Relaxed crystal structures

CaF2 (Pnma), relaxed in r2SCAN+rVV10:
{"group": "Pnma", "cell": {"a": 5.899, "b": 3.54, "c": 6.945}, "sites": [["Ca", "4c", 0.2487, 0.25, 0.1127], ["F", "4c", 0.3568, 0.25, 0.427], ["F", "4c", 0.4773, 0.25, 0.8341]]}

BeF2 (R-3m), relaxed in r2SCAN+rVV10:
{"group": "R-3m", "cell": {"a": 13.121, "c": 14.064}, "sites": [["Be", "36i", 1.0003, 0.2262, 0.1065], ["F", "18h", 0.9028, 0.0972, 0.1248], ["F", "18g", 0.644, 0, 0.5], ["F", "18h", 0.1203, 0.2406, 0.1341], ["F", "18f", 0.2556, 0, 0]]}

BeF2 (I4/mcm), relaxed in r2SCAN+rVV10:
{"group": "I4/mcm", "cell": {"a": 5.451, "c": 4.388}, "sites": [["Be", "4b", 0, 0.5, 0.25], ["F", "8h", 0.1454, 0.6454, 0]]}

BeF2 (C2/m), relaxed in r2SCAN+rVV10:
{"group": "C2/m", "cell": {"a": 13.415, "b": 12.999, "c": 7.018, "beta": 102.84}, "sites": [["Be", "8j", 0.0965, 0.1129, 0.4371], ["Be", "8j", 0.2198, 0.1117, 0.8395], ["Be", "8j", 0.109, 0.2316, 0.0723], ["F", "4i", 0.0771, 0, 0.3646], ["F", "4h", 0, 0.1531, 0.5], ["F", "8j", 0.1888, 0.116, 0.6141], ["F", "8j", 0.1213, 0.1812, 0.2751], ["F", "4i", 0.2454, 0, 0.9064], ["F", "8j", 0.1291, 0.15, 0.924], ["F", "8j", 0.3144, 0.1792, 0.9162], ["F", "4g", 0, 0.2738, 0]]}

BeF2 (P-1), relaxed in r2SCAN+rVV10:
{"group": "P-1", "cell": {"a": 6.726, "b": 8.385, "c": 8.947, "alpha": 81.08, "beta": 85.12, "gamma": 85.35}, "sites": [["Be", "2i", 0.0385, 0.2512, 0.4473], ["Be", "2i", 0.1278, 0.0078, 0.7088], ["Be", "2i", 0.2521, 0.9287, 0.1518], ["Be", "2i", 0.3453, 0.6947, 0.4186], ["Be", "2i", 0.414, 0.3826, 0.3234], ["Be", "2i", 0.4525, 0.8339, 0.8836], ["F", "2i", 0.0217, 0.951, 0.1588], ["F", "2i", 0.0469, 0.8692, 0.6411], ["F", "2i", 0.1404, 0.6404, 0.495], ["F", "2i", 0.1444, 0.1572, 0.5847], ["F", "2i", 0.1891, 0.352, 0.3418], ["F", "2i", 0.3115, 0.8576, 0.314], ["F", "2i", 0.3311, 0.8122, 0.039], ["F", "2i", 0.334, 0.9555, 0.7691], ["F", "2i", 0.3457, 0.0934, 0.1027], ["F", "2i", 0.441, 0.5635, 0.3261], ["F", "2i", 0.481, 0.7193, 0.5422], ["F", "2i", 0.4914, 0.6693, 0.8263]]}

BeF2 (Cmcm), relaxed in r2SCAN+rVV10:
{"group": "Cmcm", "cell": {"a": 12.483, "b": 20.535, "c": 5.029}, "sites": [["Be", "8g", 0.3829, 0.0418, 0.25], ["Be", "8g", 0.3118, 0.1751, 0.25], ["Be", "8g", 0.3864, 0.2414, 0.75], ["F", "8e", 0.3639, 0, 0], ["F", "4c", 0.5, 0.0676, 0.25], ["F", "8g", 0.3056, 0.1002, 0.25], ["F", "16h", 0.3723, 0.1983, -0.0004], ["F", "8g", 0.1968, 0.2031, 0.25], ["F", "4c", 0.5, 0.2708, 0.75]]}

BeF2 (Cm), relaxed in r2SCAN+rVV10:
{"group": "Cm", "cell": {"a": 17.396, "b": 7.112, "c": 9.399, "beta": 106.79}, "sites": [["Be", "4b", 0.2875, 0.203, 0.1765], ["Be", "4b", 0.2009, 0.2948, 0.8692], ["Be", "4b", 0.1905, 0.2959, 0.3776], ["Be", "4b", 0.2963, 0.2066, 0.6728], ["Be", "2a", 0.0892, 0, 0.7144], ["Be", "2a", 0.8982, 0, 0.31], ["Be", "2a", 0.0818, 0, 0.3963], ["Be", "2a", 0.9046, 0, 0.6288], ["F", "4b", 0.3646, 0.323, 0.2178], ["F", "4b", 0.1241, 0.1776, 0.8044], ["F", "4b", 0.1125, 0.1787, 0.3366], ["F", "4b", 0.3737, 0.3216, 0.6892], ["F", "4b", 0.2518, 0.2032, 0.309], ["F", "4b", 0.2714, 0.2136, 0.818], ["F", "4b", 0.2246, 0.288, 0.0405], ["F", "4b", 0.2273, 0.2959, 0.5484], ["F", "2a", 0.1142, 0, 0.5687], ["F", "2a", 0.8725, 0, 0.4557], ["F", "2a", 0.6729, 0, 0.3215], ["F", "2a", 0.3096, 0, 0.6342], ["F", "2a", 0.3076, 0, 0.1423], ["F", "2a", 0.6849, 0, 0.8157], ["F", "2a", -0.003, 0, 0.6776], ["F", "2a", 0.9899, 0, 0.3487]]}

BeF2 (C2/m), relaxed in r2SCAN+rVV10:
{"group": "C2/m", "cell": {"a": 13.348, "b": 12.483, "c": 6.986, "beta": 111.44}, "sites": [["Be", "8j", 0.2317, 0.3842, 0.1442], ["Be", "8j", 0.0612, 0.3849, 0.3073], ["Be", "8j", 0.1461, 0.3095, 0.7219], ["F", "4i", 0.2681, 0.5, 0.2105], ["F", "8j", 0.2223, 0.3655, 0.9191], ["F", "8j", 0.1433, 0.3737, 0.5306], ["F", "8j", 0.119, 0.3655, 0.1557], ["F", "8j", 0.3136, 0.3053, 0.2884], ["F", "4i", 0.0133, 0.5, 0.2763], ["F", "8j", 0.0309, 0.3041, 0.7264]]}
